Relaxed crystal structures

Cs2PbSn (C2/c), relaxed in r2SCAN+rVV10:
{"group": "C2/c", "cell": {"a": 15.197, "b": 7.842, "c": 14.131, "beta": 114.16}, "sites": [["Cs", "8f", 0.3573, 0.6761, 0.3516], ["Cs", "8f", 0.6431, 0.9153, 0.4621], ["Sn", "8f", 0.4297, 0.1706, 0.3001], ["Pb", "8f", 0.5871, 0.433, 0.3584]]}

Cs2PbSn (C2), relaxed in r2SCAN+rVV10:
{"group": "C2", "cell": {"a": 13.652, "b": 8.057, "c": 9.562, "beta": 135.01}, "sites": [["Cs", "4c", 0.2859, 0.647, 0.2417], ["Cs", "4c", 0.9568, 0.5129, 0.6695], ["Sn", "4c", 0.1534, 0.2069, 0.1268], ["Pb", "4c", 0.9704, 0.9537, 0.8077]]}

Cs2PbSn (Pnn2), relaxed in r2SCAN+rVV10:
{"group": "Pnn2", "cell": {"a": 9.656, "b": 8.447, "c": 9.676}, "sites": [["Cs", "4c", 0.2022, 0.0177, 0.25], ["Cs", "2b", 0, 0.5, 0.0478], ["Cs", "2b", 0, 0.5, 0.4534], ["Sn", "4c", 0.8913, 0.119, -0.1281], ["Pb", "4c", 0.1135, 0.1298, 0.6499]]}

Cs2PbSn (C2/c), relaxed in r2SCAN+rVV10:
{"group": "C2/c", "cell": {"a": 14.582, "b": 7.989, "c": 13.887, "beta": 111.37}, "sites": [["Cs", "8f", 0.364, 0.693, 0.3639], ["Cs", "8f", 0.6517, 0.9192, 0.4442], ["Pb", "8f", 0.4281, 0.1837, 0.314], ["Sn", "8f", 0.5876, 0.4386, 0.3476]]}

Cs2HgSn (Cmcm), relaxed in r2SCAN+rVV10:
{"group": "Cmcm", "cell": {"a": 11.893, "b": 8.429, "c": 7.121}, "sites": [["Cs", "8g", 0.1669, 0.6613, 0.25], ["Hg", "4a", 0, 0, 0], ["Sn", "4c", 0, 0.2495, 0.25]]}

Cs2CdSn (Cmcm), relaxed in r2SCAN+rVV10:
{"group": "Cmcm", "cell": {"a": 11.926, "b": 8.727, "c": 6.904}, "sites": [["Cs", "8g", 0.1683, 0.6472, 0.25], ["Cd", "4a", 0, 0, 0], ["Sn", "4c", 0, 0.2466, 0.25]]}

Na2CdSn (P63/mmc), relaxed in r2SCAN+rVV10:
{"group": "P6_3/mmc", "cell": {"a": 4.973, "c": 9.971}, "sites": [["Na", "4f", "1/3", "2/3", 0.5824], ["Cd", "2b", 0, 0, 0.25], ["Sn", "2c", "1/3", "2/3", 0.25]]}

Cs2PbSn (Cc), relaxed in r2SCAN+rVV10:
{"group": "Cc", "cell": {"a": 14.993, "b": 7.898, "c": 14.041, "beta": 113.22}, "sites": [["Cs", "4a", 0.361, 0.6847, 0.358], ["Cs", "4a", 0.6405, 0.6796, 0.1442], ["Cs", "4a", 0.6445, 0.9155, 0.4553], ["Cs", "4a", 0.3517, 0.92, 0.0446], ["Sn", "4a", 0.4305, 0.1801, 0.3071], ["Pb", "4a", 0.5725, 0.1732, 0.1952], ["Sn", "4a", 0.5847, 0.4328, 0.3533], ["Pb", "4a", 0.4109, 0.4387, 0.146]]}

Cs2PbSn (C2/c), relaxed in r2SCAN+rVV10:
{"group": "I2/a", "cell": {"a": 16.059, "b": 7.99, "c": 13.887, "beta": 57.71}, "sites": [["Cs", "8f", 0.9017, 0.6692, 0.0423], ["Cs", "8f", 0.6141, 0.4431, 0.2499], ["Sn", "8f", 0.8377, 0.1886, 0.0098], ["Pb", "8f", 0.6781, 0.9338, 0.1359]]}
